Relaxed structures from a DFT study of an O vacancy near the interface of amorphous Al2O3 on ZnO(11-20)

They can include metastable forms and reference structures, such as a clean host or a free molecule. Learned potentials proposed many of the starting structures, and made any amorphous part.

A reaction's end (Al50HO138Zn64, charge +1), relaxed in HSE06:
253
Lattice="11.2082 0 0 0 10.4233 0 0 0 24.4161" pbc="T T T"
Zn 7.529 2.705 0.252
O 3.926 7.171 0.502
O 9.666 1.758 0.561
Zn 3.822 5.169 0.606
O 7.553 10.06 0.584
Zn 9.546 10.221 0.577
O 1.857 4.628 0.733
O 7.558 4.614 0.681
O 3.773 2.092 0.833
Zn 1.855 2.633 0.78
O 9.47 7.292 0.824
Zn 1.979 7.919 0.769
Zn 7.631 7.942 0.82
O 1.987 9.821 0.791
Zn 3.728 0.083 0.93
Zn 9.31 5.263 0.92
O 6.712 2.089 2.184
Zn 10.34 2.528 2.248
Zn 6.637 5.202 2.236
Zn 6.715 0.135 2.298
O 4.725 4.654 2.269
O 6.675 7.203 2.338
Zn 4.822 7.811 2.252
O 4.863 9.803 2.325
O 10.373 9.782 2.325
Zn 1.026 10.405 2.342
O 1.031 1.973 2.371
Zn 4.87 2.687 2.388
O 10.4 4.528 2.352
O 1.113 7.187 2.422
Zn 10.47 7.827 2.424
Zn 1.028 5.234 2.454
Zn 7.607 2.622 3.85
O 3.895 1.965 3.935
O 9.468 1.962 3.916
O 7.579 4.595 3.903
Zn 3.866 5.226 3.942
O 3.9 7.204 3.894
O 7.603 9.79 3.886
Zn 9.47 10.406 3.95
Zn 2.017 2.57 3.973
O 2.014 4.552 3.99
Zn 9.453 5.169 3.981
O 9.481 7.152 3.988
Zn 2.036 7.833 4.021
Zn 7.612 7.803 3.953
O 2.017 9.805 3.973
Zn 3.894 10.402 3.954
O 6.701 1.951 5.498
Zn 10.423 2.556 5.532
O 4.807 4.559 5.545
Zn 6.68 5.181 5.534
Zn 4.823 7.782 5.546
Zn 6.696 10.392 5.529
O 1.087 1.945 5.595
Zn 4.833 2.576 5.555
O 10.425 4.536 5.573
Zn 1.081 5.168 5.613
O 1.093 7.149 5.618
O 6.688 7.16 5.569
Zn 10.43 7.772 5.594
O 4.829 9.76 5.554
O 10.42 9.754 5.561
Zn 1.078 10.388 5.591
Zn 7.646 2.529 7.124
O 7.632 4.509 7.129
O 7.642 9.74 7.135
O 3.903 1.924 7.166
O 9.52 1.91 7.174
Zn 2.034 2.548 7.21
O 2.021 4.529 7.226
Zn 9.497 5.135 7.198
Zn 3.888 5.154 7.178
O 3.884 7.133 7.166
O 9.507 7.116 7.214
Zn 2.014 7.759 7.244
Zn 7.643 7.764 7.176
O 2.017 9.739 7.202
Zn 3.888 10.366 7.165
Zn 9.507 10.352 7.201
Zn 6.696 5.137 8.729
O 6.739 1.872 8.761
Zn 4.878 2.52 8.762
Zn 10.467 2.506 8.779
O 4.828 4.503 8.798
O 10.448 4.491 8.817
O 6.717 7.109 8.784
Zn 4.851 7.736 8.769
Zn 10.412 7.723 8.833
O 4.842 9.713 8.759
O 10.433 9.703 8.834
Zn 6.72 10.307 8.776
Zn 1.087 10.354 8.82
O 1.135 1.916 8.862
Zn 1.106 5.129 8.855
O 1.09 7.115 8.894
Zn 7.692 2.493 10.345
O 7.639 4.462 10.313
O 9.568 1.846 10.424
O 3.98 1.89 10.39
Zn 9.516 5.037 10.435
Zn 3.901 5.117 10.409
O 3.943 7.089 10.401
Zn 2.113 7.749 10.447
O 7.662 9.617 10.361
O 2.031 9.71 10.41
Zn 3.909 10.319 10.37
Zn 2.12 2.517 10.464
O 2.027 4.514 10.492
O 9.496 7.055 10.491
Zn 7.511 7.626 10.524
Zn 9.507 10.276 10.478
Zn 6.699 5.22 11.902
O 4.905 9.643 11.934
O 6.786 1.809 12.021
Zn 10.627 2.381 11.975
Zn 4.876 2.461 12.048
Zn 5.102 7.574 11.968
Zn 10.563 7.753 11.955
Zn 6.77 10.188 12.04
O 10.496 4.376 12.089
O 4.857 4.471 12.095
O 10.507 9.696 12.148
Zn 1.224 10.294 12.135
O 1.301 1.84 12.16
Zn 1.149 5.095 12.182
O 1.216 7.16 12.248
H 8.49 6.311 12.36
O 7.972 4.174 13.096
O 9.042 6.485 13.137
O 8.043 9.284 13.202
O 2.628 9.443 13.245
O 3.717 1.607 13.375
O 9.296 1.567 13.41
Al 7.727 2.478 13.386
O 3.781 6.803 13.37
O 2.421 4.243 13.464
Al 4.152 10.308 13.491
Al 4.008 5.052 13.59
Al 2.309 7.774 13.575
Al 9.661 4.745 13.677
Al 2.176 2.418 13.788
Al 9.614 10.045 13.816
Al 8.281 7.827 14.09
O 0.543 2.912 14.371
O 0.073 5.598 14.379
O 5.532 10.022 14.463
O 11.107 0.278 14.588
O 9.929 8.285 14.571
O 6.764 2.03 14.787
Al 10.385 1.949 14.851
O 4.928 4.301 14.896
O 9.48 3.686 15.117
O 1.348 8.131 15.101
Al 1.285 4.402 15.249
Al 11.099 7.139 15.206
Al 6.805 0.293 15.366
O 7.582 7.22 15.539
O 8.574 10.409 15.489
O 2.424 0.419 15.72
O 2.522 3.023 15.747
O 2.731 5.603 15.743
Al 1.011 9.885 15.694
Al 6.103 3.214 15.927
Al 3.754 4.205 16.276
O 4.973 7.722 16.348
O 6.873 4.801 16.426
O 10.18 1.81 16.618
Al 6.202 6.444 16.593
O 10.302 6.656 16.698
Al 10.069 3.561 16.785
Al 3.148 1.548 16.861
O 0.405 4.414 16.86
Al 8.724 7.356 16.91
O 4.623 2.757 16.963
Al 3.432 6.807 16.994
O 6.358 10.403 17.043
Al 9.471 0.156 17.065
O 11.122 9.726 17.169
O 7.211 2.543 17.305
O 4.606 5.459 17.487
Al 5.023 9.165 17.606
O 3.948 0.121 17.849
O 1.746 6.868 17.755
O 8.836 8.844 17.823
Al 7.47 4.162 17.934
Al 0.254 5.916 18.019
O 7.332 6.839 17.998
O 9.201 4.356 18.125
Al 6.995 1.117 18.278
O 2.147 1.637 18.43
O 3.882 7.957 18.426
O 8.683 0.732 18.621
O 2.796 4.195 18.84
Al 11.066 9.032 18.832
Al 4.528 4.484 19.02
Al 7.599 8.312 19.01
Al 1.342 3.074 19.127
O 10.679 7.294 19.138
Al 2.817 0.167 19.182
O 6.281 4.116 19.231
Al 2.37 7.71 19.179
O 6.123 9.234 19.183
O 1.609 9.281 19.29
O 10.885 2.4 19.399
O 0.392 4.749 19.401
Al 9.978 3.953 19.758
O 6.281 1.479 19.961
Al 9.691 1.265 20.084
O 10.384 9.951 20.189
O 8.631 2.788 20.267
O 2.188 6.663 20.491
Al 5.665 10.309 20.526
Al 6.969 3.115 20.576
O 8.158 7.795 20.564
Al 2.368 4.836 20.682
Al 9.789 6.972 20.669
O 3.873 10.335 20.664
O 4.222 4.754 20.757
O 1.818 3.072 20.872
O 9.457 5.242 20.891
O 6.868 4.394 21.807
O 11.032 7.63 21.77
O 6.617 9.664 21.859
O 1.363 0.191 22.03
O 10.118 1.184 21.954
Al 10.868 9.946 21.954
Al 5.284 5.094 22.11
O 5.449 6.853 22.15
Al 1.65 1.991 22.199
Al 1.596 7.105 22.151
Al 7.089 7.794 22.158
O 1.844 5.29 22.362
Al 3.107 10.126 22.355
Al 8.65 4.95 22.511
O 2.919 8.289 22.527
O 3.29 1.584 22.724
O 8.47 6.786 22.788
O 8.771 3.296 23.064
Al 10.111 2.281 23.351
Al 4.561 7.936 23.407
O 10.16 9.23 23.426
O 0.662 2.787 23.471
O 4.613 4.172 23.483
O 6.114 1.58 23.615
O 10.299 5.317 23.573
Al 10.226 7.371 23.55
O 4.501 9.818 23.568
Al 6.345 10.171 23.62
Al 4.547 2.399 23.669
Al 0.84 5.086 23.757
O 6.371 8.255 23.818
O 0.867 6.988 23.907
